Relaxed point defects in InGa3Te4 (P2/m)

Each is one defect in a periodic cell, named by the atoms that it adds and removes. Nearby atoms may have rearranged, and its site needn't be the most stable one. Unless it was free, the lattice is the bulk crystal's, which may come from another functional.

One In vacancy (Ga18In5Te24, charge +1, atomic moments summing to 1.2 μB), relaxed in r2SCAN+rVV10:
47
Lattice="5.8374 0 -7.7662 0 -12.3769 0 -10.0953 0 -8.1704" pbc="T T T"
Te -4.352 -8.319 -10.566
Te -4.359 -4.056 -10.58
Te -4.27 -0.004 -10.615
Te -0.802 -10.318 -10.38
Te -0.867 -6.188 -10.404
Te -0.791 -2.059 -10.393
Te -8.03 -10.567 -10.281
Te -7.989 -6.152 -10.335
Te -8.074 -1.764 -10.24
Te 2.826 -8.237 -9.82
Te 2.831 -4.156 -9.81
Te 2.901 -0.004 -9.82
Ga -5.56 -10.413 -9.373
Ga -5.493 -6.185 -9.445
Ga -5.587 -1.969 -9.385
Ga -2.063 -8.262 -9.184
Ga -2.069 -4.111 -9.197
Ga -2.027 -0.007 -9.19
Ga 1.391 -10.278 -8.921
Ga 1.33 -6.194 -8.925
Ga 1.397 -2.101 -8.925
In -8.682 -8.361 -8.624
In -8.691 -3.986 -8.581
In 4.58 -8.204 -7.541
In 4.571 -4.183 -7.521
In 4.058 -0.011 -7.308
Ga -5.632 -6.184 -7.04
Ga -5.698 -10.418 -6.935
Ga -5.699 -1.959 -6.948
Ga -2.166 -12.374 -6.74
Ga -2.168 -8.255 -6.735
Ga -2.169 -4.111 -6.743
Ga 1.266 -10.291 -6.494
Ga 1.262 -6.196 -6.506
Ga 1.26 -2.094 -6.498
Te -7.104 -8.255 -6.22
Te -7.097 -4.113 -6.196
Te -7.138 -0.001 -6
Te 3.791 -6.204 -5.688
Te -3.41 -10.312 -5.572
Te 3.838 -10.232 -5.629
Te -3.421 -6.183 -5.583
Te 3.825 -2.153 -5.619
Te -3.413 -2.057 -5.576
Te 0.083 -8.253 -5.266
Te 0.08 -4.128 -5.274
Te 0.102 -0.001 -5.302

One In vacancy (Ga18In5Te24, charge -1), relaxed in r2SCAN+rVV10:
47
Lattice="5.8374 0 -7.7662 0 -12.3769 0 -10.0953 0 -8.1704" pbc="T T T"
Te -1.617 -0.013 -13.794
Te -4.425 -12.374 -10.594
Te -4.416 -4.01 -10.566
Te -4.428 -8.387 -10.531
Te -0.932 -6.194 -10.361
Te -0.756 -2.02 -10.358
Te -0.749 -10.356 -10.349
Te -7.938 -6.212 -10.33
Te -8.406 -10.457 -10.052
Te -8.36 -1.924 -10.106
Te 2.863 -8.21 -9.791
Te 2.844 -4.161 -9.811
Ga -5.453 -6.189 -9.408
Ga -5.774 -1.958 -9.354
Ga -5.791 -10.44 -9.323
Ga -2.095 -12.372 -9.193
Ga -2.087 -8.333 -9.183
Ga -2.09 -4.046 -9.193
Ga 1.59 -10.43 -8.993
Ga 1.593 -1.92 -9.019
Ga 1.322 -6.185 -8.937
In -8.77 -8.166 -8.48
In -8.755 -4.2 -8.535
In 5.802 -12.37 -7.792
In 4.514 -4.206 -7.46
In 4.498 -8.171 -7.408
Ga -5.58 -6.19 -7.003
Ga -5.856 -10.46 -6.913
Ga -5.849 -1.939 -6.943
Ga -2.173 -4.045 -6.755
Ga -2.165 -8.327 -6.745
Ga -2.165 -0.003 -6.745
Ga 1.513 -10.416 -6.583
Ga 1.537 -1.941 -6.609
Ga 1.196 -6.183 -6.532
Te -7.121 -4.166 -6.153
Te -7.104 -8.213 -6.127
Te 4.146 -1.916 -5.887
Te 4.1 -10.454 -5.841
Te -3.501 -10.352 -5.585
Te -3.328 -6.184 -5.575
Te 3.68 -6.163 -5.612
Te -3.506 -2.022 -5.589
Te 0.161 -8.362 -5.372
Te 0.167 -3.989 -5.407
Te 0.168 -0.005 -5.348
Te -2.638 -12.364 -2.144

One In vacancy (Ga18In5Te24, charge -3), relaxed in r2SCAN+rVV10:
47
Lattice="5.8374 0 -7.7662 0 -12.3769 0 -10.0953 0 -8.1704" pbc="T T T"
Te -4.343 -12.357 -10.654
Te -4.354 -8.273 -10.614
Te -4.359 -4.076 -10.616
Te -0.848 -6.188 -10.362
Te -8.128 -10.399 -10.285
Te -0.819 -10.311 -10.336
Te -8.034 -6.186 -10.276
Te -0.82 -2.068 -10.333
Te -8.12 -1.967 -10.294
Te 2.874 -0.007 -9.864
Te 2.814 -8.26 -9.72
Te 2.81 -4.135 -9.719
Ga -5.673 -10.353 -9.444
Ga -5.52 -6.171 -9.448
Ga -5.667 -1.979 -9.446
Ga -2.107 -12.373 -9.196
Ga -2.099 -8.261 -9.182
Ga -2.106 -4.109 -9.182
Ga 1.432 -10.414 -8.88
Ga 1.344 -6.195 -8.863
Ga 1.433 -1.969 -8.879
In -8.794 -8.329 -8.575
In -8.791 -4.029 -8.582
In 5.598 -0.007 -7.723
In 4.501 -8.321 -7.36
In 4.504 -4.068 -7.363
Ga -5.751 -10.418 -7.031
Ga -5.654 -6.182 -7.046
Ga -5.748 -1.943 -7.032
Ga -2.196 -8.269 -6.744
Ga -2.205 -4.112 -6.744
Ga -2.203 -0.001 -6.747
Ga 1.358 -10.383 -6.466
Ga 1.211 -6.204 -6.459
Ga 1.357 -2.029 -6.467
Te -7.127 -8.242 -6.202
Te -7.127 -4.111 -6.209
Te -7.183 -12.366 -6.036
Te 3.835 -10.412 -5.657
Te 3.83 -1.98 -5.652
Te -3.478 -10.31 -5.592
Te -3.449 -6.188 -5.558
Te 3.728 -6.19 -5.639
Te -3.479 -2.06 -5.591
Te 0.05 -8.298 -5.289
Te 0.044 -4.102 -5.292
Te 0.033 -0.013 -5.277

One In vacancy (Ga18In5Te24, charge -2, atomic moments summing to 0.6 μB), relaxed in r2SCAN+rVV10:
47
Lattice="5.8374 0 -7.7662 0 -12.3769 0 -10.0953 0 -8.1704" pbc="T T T"
Te -4.38 -12.362 -10.625
Te -4.401 -8.333 -10.568
Te -4.383 -4.048 -10.593
Te -0.895 -6.195 -10.363
Te -0.799 -10.328 -10.342
Te -8.003 -6.195 -10.304
Te -0.793 -2.05 -10.342
Te -8.264 -10.441 -10.177
Te -8.21 -1.951 -10.235
Te 2.997 -12.37 -9.882
Te 2.828 -8.236 -9.738
Te 2.819 -4.155 -9.745
Ga -5.745 -10.403 -9.386
Ga -5.501 -6.178 -9.434
Ga -5.72 -1.971 -9.413
Ga -2.107 -12.374 -9.195
Ga -2.106 -8.292 -9.177
Ga -2.101 -4.087 -9.187
Ga 1.48 -10.411 -8.921
Ga 1.318 -6.194 -8.885
Ga 1.492 -1.959 -8.934
In -8.775 -4.091 -8.568
In -8.785 -8.257 -8.54
In 5.542 -12.353 -7.742
In 4.501 -8.245 -7.37
In 4.511 -4.135 -7.392
Ga -5.807 -10.445 -6.973
Ga -5.637 -6.182 -7.031
Ga -5.795 -1.939 -6.997
Ga -2.195 -8.289 -6.738
Ga -2.195 -4.09 -6.748
Ga -2.195 -0.003 -6.747
Ga 1.4 -10.4 -6.507
Ga 1.203 -6.194 -6.477
Ga 1.414 -1.984 -6.522
Te -7.124 -8.23 -6.173
Te -7.133 -4.13 -6.184
Te -7.296 -0.007 -6.012
Te 3.915 -10.414 -5.711
Te 3.94 -1.951 -5.742
Te -3.496 -10.328 -5.59
Te -3.412 -6.184 -5.564
Te 3.706 -6.177 -5.609
Te -3.493 -2.049 -5.594
Te 0.088 -8.327 -5.319
Te 0.092 -4.048 -5.335
Te 0.072 -0.009 -5.297

One Ga vacancy (Ga17In6Te24, charge +1), relaxed in r2SCAN+rVV10:
47
Lattice="5.8374 0 -7.7662 0 -12.3769 0 -10.0953 0 -8.1704" pbc="T T T"
Te -4.337 -4.125 -10.655
Te -4.328 -8.25 -10.624
Te -4.304 -0.026 -10.606
Te -0.732 -2.098 -10.48
Te -0.757 -10.315 -10.438
Te -0.758 -6.138 -10.431
Te -8.068 -6.215 -10.232
Te -8.064 -2.024 -10.158
Te -7.71 -10.357 -9.887
Te 2.889 -8.246 -9.799
Te 2.929 -12.375 -9.741
Te 2.889 -4.119 -9.723
Ga -2.004 -8.22 -9.363
Ga -5.53 -6.168 -9.396
Ga -5.517 -2.093 -9.386
Ga -2.052 -4.111 -9.266
Ga -1.969 -0.062 -9.348
Ga -5.17 -10.32 -9.185
Ga 1.432 -10.306 -8.934
Ga 1.415 -6.192 -8.925
Ga 1.413 -2.044 -8.918
In -8.8 -4.15 -8.429
In -8.682 -8.209 -8.303
In -8.671 -0.052 -8.191
In 4.524 -8.264 -7.398
In 4.521 -12.362 -7.311
In 4.466 -4.125 -7.298
Ga -5.7 -6.178 -6.99
Ga -5.619 -2.084 -6.967
Ga -2.303 -8.229 -6.922
Ga -2.261 -0.001 -6.921
Ga -2.147 -4.12 -6.803
Te -4.093 -10.357 -6.671
Ga 1.22 -10.298 -6.52
Ga 1.185 -6.219 -6.509
Ga 1.156 -2.014 -6.502
Te -7.067 -8.173 -6.053
Te -7.106 -4.102 -6.106
Te -6.861 -12.372 -6.04
Te 3.683 -10.285 -5.572
Te -3.428 -6.185 -5.649
Te 3.668 -6.234 -5.589
Te -3.365 -2.069 -5.617
Te 3.639 -2.031 -5.562
Te -0.119 -8.304 -5.38
Te -0.088 -12.294 -5.348
Te 0.044 -4.129 -5.313

One Ga vacancy (Ga17In6Te24, charge -1), relaxed in r2SCAN+rVV10:
47
Lattice="5.8374 0 -7.7662 0 -12.3769 0 -10.0953 0 -8.1704" pbc="T T T"
Te -4.277 -4.12 -10.735
Te -0.822 -10.314 -10.374
Te -0.824 -6.193 -10.442
Te -0.814 -2.059 -10.446
Te -7.986 -6.156 -10.278
Te -7.995 -2.089 -10.283
Te -4.421 -12.206 -10.19
Te -7.796 -10.303 -10.065
Te -4.426 -8.417 -10.146
Te 2.798 -12.366 -9.744
Te 2.794 -8.272 -9.736
Te 2.77 -4.132 -9.696
Ga -5.46 -6.101 -9.39
Ga -5.462 -2.125 -9.407
Ga -2.057 -4.12 -9.238
Ga -2.011 -0.033 -9.164
Ga -2.004 -8.216 -9.15
Ga 1.3 -6.219 -8.87
Ga 1.305 -2.033 -8.871
Ga 1.313 -10.318 -8.843
In -8.773 -8.204 -8.493
In -8.776 -4.122 -8.482
In -8.775 -0.028 -8.505
Ga -5.556 -10.302 -8.222
In 4.495 -8.256 -7.416
In 4.478 -4.136 -7.397
In 4.496 -0.004 -7.423
Ga -5.661 -6.111 -7.001
Ga -5.643 -2.117 -7.015
Ga -2.21 -4.122 -6.776
Ga -2.117 -8.242 -6.72
Ga -2.123 -0.019 -6.735
Ga 1.19 -6.232 -6.45
Ga 1.196 -2.037 -6.452
Te -6.879 -12.23 -6.431
Ga 1.243 -10.323 -6.422
Te -6.897 -8.363 -6.401
Te -3.621 -10.315 -6.071
Te -7.181 -4.104 -6.09
Te 3.773 -10.321 -5.609
Te -3.424 -6.172 -5.564
Te 3.714 -6.205 -5.617
Te -3.422 -2.073 -5.555
Te 3.723 -2.053 -5.624
Te 0.017 -4.13 -5.28
Te 0.048 -12.361 -5.167
Te 0.051 -8.278 -5.156

One Ga vacancy (Ga17In6Te24, charge -3), relaxed in r2SCAN+rVV10:
47
Lattice="5.8374 0 -7.7662 0 -12.3769 0 -10.0953 0 -8.1704" pbc="T T T"
Te -4.289 -8.248 -10.668
Te -4.292 -4.122 -10.679
Te -4.258 0.001 -10.548
Te -0.803 -6.191 -10.43
Te -8.03 -10.309 -10.323
Te -0.839 -10.336 -10.344
Te -7.989 -6.189 -10.317
Te -8.049 -2.071 -10.327
Te -0.868 -2.021 -10.311
Te 2.861 -8.257 -9.788
Te 2.841 -4.137 -9.785
Te 2.803 -0.013 -9.763
Ga -5.487 -10.344 -9.463
Ga -5.455 -6.178 -9.466
Ga -5.503 -2.024 -9.474
Ga -1.997 -8.275 -9.219
Ga -2.003 -4.104 -9.22
Ga 1.312 -10.295 -8.919
Ga 1.365 -6.202 -8.936
Ga 1.303 -2.087 -8.909
In -8.751 -12.374 -8.524
In -8.749 -8.246 -8.525
In -8.755 -4.128 -8.525
Ga -2.104 -12.36 -8.061
In 4.505 -8.254 -7.466
In 4.498 -4.14 -7.47
In 4.497 -0.007 -7.465
Ga -5.56 -10.284 -7.055
Ga -5.627 -6.182 -7.055
Ga -5.572 -2.094 -7.067
Ga -2.255 -8.282 -6.781
Ga -2.261 -4.106 -6.787
Ga 1.232 -10.387 -6.506
Ga 1.191 -6.206 -6.529
Ga 1.234 -2.013 -6.498
Te -7.058 -12.372 -6.224
Te -7.111 -8.236 -6.2
Te -7.12 -4.128 -6.194
Te -3.381 -10.359 -5.678
Te 3.79 -10.309 -5.671
Te 3.725 -6.194 -5.678
Te 3.794 -2.079 -5.669
Te -3.37 -1.989 -5.729
Te -3.45 -6.187 -5.571
Te 0.033 -8.267 -5.323
Te 0.029 -4.13 -5.333
Te 0.059 -0.007 -5.324

One Ga vacancy (Ga17In6Te24, charge -2, atomic moments summing to 0.6 μB), relaxed in r2SCAN+rVV10:
47
Lattice="5.8374 0 -7.7662 0 -12.3769 0 -10.0953 0 -8.1704" pbc="T T T"
Te -4.277 -4.119 -10.726
Te -0.828 -10.315 -10.368
Te -0.798 -6.188 -10.429
Te -0.8 -2.062 -10.429
Te -4.408 -12.251 -10.284
Te -4.408 -8.368 -10.258
Te -7.988 -6.154 -10.268
Te -7.994 -2.082 -10.269
Te -7.944 -10.308 -10.185
Te 2.798 -12.364 -9.735
Te 2.8 -8.274 -9.727
Te 2.796 -4.133 -9.689
Ga -5.444 -6.121 -9.401
Ga -5.448 -2.107 -9.405
Ga -2.037 -8.213 -9.165
Ga -2.051 -4.122 -9.24
Ga -2.044 -0.031 -9.168
Ga 1.318 -6.215 -8.861
Ga 1.319 -2.04 -8.865
Ga 1.307 -10.316 -8.839
In -8.734 -12.37 -8.5
In -8.73 -8.238 -8.499
In -8.756 -4.118 -8.472
Ga -5.591 -10.303 -8.226
In 4.532 -8.252 -7.419
In 4.501 -4.134 -7.385
In 4.529 -0.008 -7.426
Ga -5.666 -6.142 -7.008
Ga -5.668 -2.094 -7.011
Ga -2.214 -4.125 -6.777
Ga -2.139 -12.366 -6.736
Ga -2.136 -8.262 -6.732
Ga 1.246 -10.323 -6.416
Ga 1.201 -6.229 -6.445
Ga 1.203 -2.043 -6.449
Te -6.957 -12.295 -6.333
Te -6.962 -8.306 -6.324
Te -7.16 -4.116 -6.1
Te -3.582 -10.31 -5.958
Te 3.778 -10.32 -5.618
Te -3.422 -6.174 -5.568
Te 3.724 -6.202 -5.614
Te -3.423 -2.068 -5.57
Te 3.727 -2.052 -5.62
Te 0.015 -4.132 -5.276
Te 0.053 -12.371 -5.176
Te 0.051 -8.269 -5.17

One Te vacancy (Ga18In6Te23, charge +2), relaxed in r2SCAN+rVV10:
47
Lattice="5.8374 0 -7.7662 0 -12.3769 0 -10.0953 0 -8.1704" pbc="T T T"
Te -4.249 -12.371 -10.722
Te -4.249 -8.236 -10.725
Te -4.287 -4.117 -10.679
Te -0.793 -10.316 -10.417
Te -0.782 -6.152 -10.447
Te -0.78 -2.094 -10.438
Te -7.955 -6.286 -10.32
Te -7.966 -1.947 -10.315
Te 2.829 -8.26 -9.789
Te 2.852 -4.131 -9.79
Te 2.83 -0.004 -9.779
Ga -5.435 -2.038 -9.453
Ga -5.124 -10.299 -9.4
Ga -5.43 -6.186 -9.448
Ga -1.969 -8.211 -9.233
Ga -2.035 -4.119 -9.207
Ga -1.971 -0.032 -9.224
Ga 1.355 -10.316 -8.903
Ga 1.364 -6.168 -8.911
Ga 1.366 -2.086 -8.902
In -8.758 -4.12 -8.576
In -8.913 -7.876 -8.222
In -8.917 -0.35 -8.219
In 4.489 -4.136 -7.464
In 4.312 -12.343 -7.393
In 4.315 -8.288 -7.402
Ga -5.815 -10.309 -7.081
Ga -5.556 -2.08 -7.051
Ga -5.555 -6.163 -7.045
Ga -2.196 -8.215 -6.793
Ga -2.17 -4.128 -6.754
Ga -2.192 -0.037 -6.784
Ga 1.156 -10.323 -6.499
Ga 1.184 -6.192 -6.503
Ga 1.194 -2.085 -6.494
Te -7.083 -4.118 -6.239
Te -7.072 -8.186 -6.105
Te -7.074 -0.049 -6.106
Te -3.516 -10.31 -5.725
Te 3.673 -10.311 -5.567
Te 3.721 -6.17 -5.638
Te 3.736 -2.092 -5.64
Te -3.411 -6.18 -5.544
Te -3.413 -2.068 -5.548
Te 0.004 -8.258 -5.274
Te 0.038 -4.134 -5.253
Te 0.015 -0.005 -5.266

One Te vacancy (Ga18In6Te23, charge -2), loosely relaxed in r2SCAN+rVV10:
47
Lattice="5.8374 0 -7.7662 0 -12.3769 0 -10.0953 0 -8.1704" pbc="T T T"
Te -4.317 -8.195 -10.767
Te -4.302 -0.028 -10.784
Te -4.314 -4.105 -10.731
Te -0.8 -6.209 -10.484
Te -0.752 -2.104 -10.527
Te -0.849 -10.319 -10.413
Te -8.073 -6.194 -10.219
Te -8.067 -2.002 -10.179
Te -7.813 -10.307 -10.109
Te 2.889 -12.374 -9.726
Te 2.861 -8.276 -9.75
Te 2.82 -4.144 -9.707
Ga -5.479 -6.166 -9.474
Ga -5.466 -2.03 -9.475
Ga -5.222 -10.296 -9.281
Ga -2.023 -4.135 -9.302
Ga -2.111 -8.215 -9.178
Ga -2.062 -0.091 -9.233
Ga 1.322 -10.323 -8.921
Ga 1.321 -6.225 -8.926
Ga 1.337 -2.045 -8.929
In -8.838 -4.111 -8.46
In -8.592 -12.298 -8.269
In -8.637 -8.265 -8.327
In 4.545 -8.286 -7.384
In 4.573 -12.353 -7.346
In 4.418 -4.141 -7.332
Ga -5.653 -6.138 -7.058
Ga -5.605 -2.075 -7.056
Ga -4.399 -10.394 -6.929
Ga -2.635 -12.248 -6.815
Ga -2.716 -8.453 -6.754
Ga -2.205 -4.152 -6.849
Ga 1.09 -10.329 -6.525
Ga 1.07 -6.292 -6.524
Ga 1.083 -2.003 -6.529
Te -6.667 -12.204 -6.177
Te -6.82 -8.311 -6.193
Te -7.146 -4.08 -6.182
Te 3.611 -10.313 -5.618
Te 3.595 -6.25 -5.632
Te -3.468 -6.118 -5.596
Te -3.424 -2.157 -5.6
Te 3.606 -2.023 -5.625
Te -0.219 -12.332 -5.387
Te -0.246 -8.334 -5.384
Te 0.004 -4.142 -5.334

One Te vacancy (Ga18In6Te23, charge -4), loosely relaxed in r2SCAN+rVV10:
47
Lattice="5.8374 0 -7.7662 0 -12.3769 0 -10.0953 0 -8.1704" pbc="T T T"
Te -4.3 -12.344 -10.661
Te -4.298 -8.271 -10.661
Te -4.314 -4.112 -10.701
Te -0.833 -10.315 -10.498
Te -0.837 -6.188 -10.466
Te -0.821 -2.085 -10.455
Te -7.997 -6.182 -10.34
Te -8.011 -2.053 -10.324
Te -7.786 -10.315 -10.172
Te 2.775 -12.364 -9.826
Te 2.767 -8.281 -9.831
Te 2.806 -4.136 -9.784
Ga -5.442 -6.217 -9.477
Ga -5.451 -2.007 -9.469
Ga -2.04 -4.136 -9.243
Ga -2.052 -12.358 -9.06
Ga -5.255 -10.294 -8.973
Ga -2.069 -8.274 -9.023
Ga 1.288 -6.204 -8.954
Ga 1.237 -10.318 -8.931
Ga 1.306 -2.058 -8.943
In -8.692 -12.362 -8.489
In -8.696 -8.242 -8.507
In -8.74 -4.127 -8.547
In 4.519 -8.269 -7.551
In 4.526 -12.369 -7.544
In 4.503 -4.141 -7.488
Ga -5.613 -6.22 -7.066
Ga -5.622 -2.023 -7.054
Ga -2.282 -4.137 -6.797
Ga -2.558 -11.775 -6.603
Ga 1.163 -10.32 -6.504
Ga -2.555 -8.897 -6.531
Ga 1.156 -6.271 -6.536
Ga 1.17 -2.005 -6.528
Ga -4.874 -10.339 -6.361
Te -7.074 -8.237 -6.224
Te -7.087 -4.122 -6.244
Te -7.088 -0.007 -6.194
Te 3.735 -10.317 -5.746
Te 3.718 -6.215 -5.733
Te 3.738 -2.052 -5.733
Te -3.4 -2.018 -5.666
Te -3.426 -6.211 -5.633
Te 0.024 -4.134 -5.367
Te -0.003 -12.362 -5.295
Te 0.011 -8.274 -5.271

One Te vacancy (Ga18In6Te23, charge -1, atomic moments summing to 0.6 μB), relaxed in r2SCAN+rVV10:
47
Lattice="5.8374 0 -7.7662 0 -12.3769 0 -10.0953 0 -8.1704" pbc="T T T"
Te -4.326 -8.201 -10.808
Te -4.328 -0.031 -10.81
Te -4.302 -4.11 -10.746
Te -0.794 -2.063 -10.451
Te -0.837 -10.319 -10.407
Te -0.826 -6.205 -10.421
Te -7.874 -10.316 -10.155
Te -8.076 -6.21 -10.201
Te -8.069 -2.022 -10.181
Te 2.874 -8.268 -9.726
Te 2.811 -4.139 -9.702
Te 2.896 -0.001 -9.721
Ga -5.483 -6.163 -9.504
Ga -5.475 -2.05 -9.495
Ga -5.292 -10.297 -9.375
Ga -2.058 -4.118 -9.256
Ga -2.13 -0.031 -9.258
Ga -2.143 -8.251 -9.246
Ga 1.351 -10.325 -8.906
Ga 1.332 -6.223 -8.904
Ga 1.345 -2.035 -8.908
In -8.834 -4.121 -8.441
In -8.61 -12.31 -8.295
In -8.625 -8.296 -8.322
In 4.555 -8.281 -7.353
In 4.566 -12.361 -7.334
In 4.415 -4.137 -7.324
Ga -5.6 -6.141 -7.088
Ga -5.581 -2.102 -7.077
Ga -4.577 -10.343 -7
Ga -2.589 -12.211 -6.816
Ga -2.605 -8.432 -6.807
Ga -2.194 -4.119 -6.798
Ga 1.114 -10.333 -6.516
Ga 1.074 -6.275 -6.506
Ga 1.083 -2.011 -6.511
Te -6.653 -12.221 -6.207
Te -6.699 -8.378 -6.221
Te -7.108 -4.112 -6.175
Te 3.622 -10.316 -5.603
Te -3.445 -6.154 -5.591
Te 3.598 -6.244 -5.614
Te -3.438 -2.103 -5.565
Te 3.603 -2.023 -5.61
Te -0.22 -12.316 -5.374
Te -0.231 -8.346 -5.377
Te 0.009 -4.137 -5.296

One Te vacancy (Ga18In6Te23, charge -3, atomic moments summing to 0.6 μB), loosely relaxed in r2SCAN+rVV10:
47
Lattice="5.8374 0 -7.7662 0 -12.3769 0 -10.0953 0 -8.1704" pbc="T T T"
Te -4.321 -8.221 -10.723
Te -4.317 -4.116 -10.734
Te -4.296 -0.01 -10.74
Te -0.787 -6.184 -10.505
Te -0.763 -2.12 -10.52
Te -0.86 -10.325 -10.419
Te -8.054 -6.194 -10.282
Te -8.057 -2.014 -10.253
Te -7.784 -10.319 -10.088
Te 2.825 -12.369 -9.767
Te 2.81 -8.286 -9.79
Te 2.83 -4.139 -9.73
Ga -5.474 -6.181 -9.472
Ga -5.467 -2.026 -9.488
Ga -2.026 -4.143 -9.297
Ga -2.053 -0.094 -9.181
Ga -5.2 -10.295 -9.104
Ga -2.09 -8.206 -9.148
Ga 1.279 -10.322 -8.916
Ga 1.316 -6.213 -8.94
Ga 1.322 -2.057 -8.934
In -8.804 -4.115 -8.513
In -8.673 -8.241 -8.383
In -8.644 -12.348 -8.315
In 4.525 -8.294 -7.454
In 4.537 -12.354 -7.417
In 4.456 -4.134 -7.379
Ga -5.677 -6.169 -7.06
Ga -5.623 -2.035 -7.074
Ga -2.571 -12.159 -6.756
Ga -2.22 -4.155 -6.846
Ga -4.426 -10.391 -6.67
Ga -2.642 -8.537 -6.705
Ga 1.11 -10.322 -6.51
Ga 1.108 -6.287 -6.533
Ga 1.117 -2 -6.527
Te -6.829 -12.263 -6.172
Te -6.991 -8.233 -6.172
Te -7.128 -4.07 -6.225
Te 3.644 -6.241 -5.673
Te 3.649 -2.035 -5.65
Te 3.638 -10.308 -5.648
Te -3.472 -6.137 -5.623
Te -3.423 -2.133 -5.638
Te 0.019 -4.139 -5.353
Te -0.136 -12.345 -5.336
Te -0.149 -8.301 -5.334

One interstitial In atom (Ga18In7Te24, charge +1), relaxed in r2SCAN+rVV10:
49
Lattice="5.8374 0 -7.7662 0 -12.3769 0 -10.0953 0 -8.1704" pbc="T T T"
In -3.348 -10.315 -12.913
Te -4.273 -4.126 -10.8
Te -4.325 -8.2 -10.627
Te -4.324 -0.019 -10.64
Te -8.023 -10.313 -10.371
Te -0.868 -10.311 -10.416
Te -0.826 -6.192 -10.435
Te -8.031 -2.091 -10.361
Te -0.831 -2.063 -10.432
Te -8.03 -6.151 -10.344
Te 2.811 -8.253 -9.813
Te 2.815 -4.132 -9.77
Te 2.813 -0.013 -9.815
Ga -5.529 -10.295 -9.488
Ga -5.531 -6.079 -9.497
Ga -5.521 -2.161 -9.54
Ga -2.052 -8.22 -9.192
Ga -2.073 -4.125 -9.249
Ga -2.052 -0.019 -9.199
Ga 1.362 -10.317 -8.953
Ga 1.338 -6.192 -8.92
Ga 1.337 -2.066 -8.922
In -8.778 -8.237 -8.597
In -8.769 -0.01 -8.597
In -8.796 -4.115 -8.522
In 4.481 -8.235 -7.499
In 4.486 -0.028 -7.503
In 4.469 -4.13 -7.436
Ga -5.598 -10.298 -7.09
Ga -5.573 -6.082 -7.088
Ga -5.552 -2.152 -7.131
Ga -2.182 -4.133 -6.793
Ga -2.213 -0.009 -6.753
Ga -2.218 -8.245 -6.748
Ga 1.098 -10.326 -6.543
Ga 1.213 -6.212 -6.511
Ga 1.209 -2.07 -6.514
Te -7.054 -8.182 -6.291
Te -7.02 -0.057 -6.308
Te -7.109 -4.111 -6.198
Te 3.661 -10.319 -5.752
Te 3.737 -6.212 -5.666
Te 3.733 -2.043 -5.67
Te -3.456 -10.314 -5.569
Te -3.44 -6.162 -5.571
Te -3.441 -2.086 -5.584
Te 0.01 -8.257 -5.273
Te 0.037 -4.136 -5.301
Te 0.015 -0.014 -5.276

One interstitial In atom (Ga18In7Te24, charge +3), relaxed in r2SCAN+rVV10:
49
Lattice="5.8374 0 -7.7662 0 -12.3769 0 -10.0953 0 -8.1704" pbc="T T T"
Te -4.294 -8.235 -10.717
Te -4.329 -4.156 -10.702
Te -4.298 -0.009 -10.737
Te -8.019 -10.271 -10.374
Te -8.051 -2.105 -10.396
Te -8.041 -6.206 -10.322
Te -0.807 -6.17 -10.346
Te -0.817 -2.084 -10.262
Te -0.795 -10.325 -10.212
Te 2.846 -8.251 -9.757
Te 2.835 -4.122 -9.78
Ga -5.497 -10.312 -9.565
Ga -5.537 -2.064 -9.578
Te 2.862 -0.009 -9.619
Ga -5.542 -6.212 -9.484
Ga -2.127 -8.181 -9.22
Ga -2.165 -4.185 -9.212
Ga -2.135 -0.024 -9.193
Ga 1.4 -6.185 -8.874
Ga 1.436 -10.268 -8.753
Ga 1.4 -2.127 -8.78
In -8.826 -12.374 -8.724
In -8.773 -8.255 -8.512
In -8.762 -4.135 -8.539
In 4.509 -8.246 -7.398
In 4.52 -4.128 -7.427
Ga -5.657 -10.253 -7.172
Ga -5.686 -2.112 -7.18
In 4.576 -0.007 -7.222
Ga -5.652 -6.193 -7.065
Ga -2.117 -12.357 -6.753
Ga -2.084 -8.183 -6.733
Ga -2.13 -4.183 -6.723
Ga 1.286 -6.166 -6.455
Ga 1.283 -10.317 -6.356
Ga 1.244 -2.07 -6.387
Te -7.117 -12.37 -6.323
Te -7.083 -8.258 -6.16
Te -7.101 -4.128 -6.18
Te -3.435 -10.29 -5.692
Te -3.46 -2.045 -5.716
Te -3.443 -6.201 -5.596
Te 3.784 -6.175 -5.617
Te 3.764 -2.109 -5.573
Te 3.799 -10.28 -5.544
Te 0.044 -12.375 -5.208
Te 0.074 -8.222 -5.238
Te 0.04 -4.141 -5.227
In -5.046 -12.357 -4.088

One interstitial In atom (Ga18In7Te24, charge -1), relaxed in r2SCAN+rVV10:
49
Lattice="5.8374 0 -7.7662 0 -12.3769 0 -10.0953 0 -8.1704" pbc="T T T"
In -3.728 -10.596 -13.379
Te -4.338 -8.363 -10.653
Te -4.229 -4.284 -10.725
Te -4.285 -0.061 -10.651
Te -7.83 -2.368 -10.64
Te -0.754 -6.261 -10.392
Te -0.845 -2.126 -10.397
Te -0.781 -10.337 -10.314
Te -8.093 -6.488 -10.303
Te -8.122 -10.693 -10.05
Te 2.774 -0.031 -9.919
Te 2.829 -4.101 -9.775
Te 2.918 -8.267 -9.617
Ga -5.464 -2.234 -9.573
Ga -5.565 -6.277 -9.51
Ga -5.576 -10.433 -9.419
Ga -2.081 -8.279 -9.201
Ga -2.024 -4.214 -9.21
Ga -2.038 -0.043 -9.187
Ga 1.41 -6.18 -8.859
Ga 1.357 -2.033 -8.921
Ga 1.445 -10.368 -8.84
In -8.771 -4.2 -8.711
In -8.842 -8.516 -8.422
In -8.909 -0.688 -8.382
In 4.478 -11.72 -7.554
In 4.542 -3.829 -7.468
In 4.449 -8.236 -7.164
Ga -5.554 -2.177 -7.157
Ga -5.607 -6.215 -7.098
Ga -5.598 -10.404 -7.015
Ga -2.244 -8.218 -6.767
Ga -2.138 -4.166 -6.77
Ga -2.215 -0.022 -6.74
Ga 1.281 -6.135 -6.456
Ga 1.24 -1.985 -6.509
Ga 1.178 -10.311 -6.42
Te -7.128 -4.181 -6.316
Te -7.035 -8.297 -6.174
Te -6.914 -0.148 -6.121
Te 3.76 -1.681 -5.814
Te -3.412 -10.299 -5.552
Te -3.473 -6.163 -5.561
Te 3.792 -5.878 -5.632
Te -3.43 -2.135 -5.611
Te -0.037 -8.186 -5.312
Te 0.068 -4.081 -5.279
Te -0.022 -0.004 -5.234
Te 3.349 -9.773 -5.043
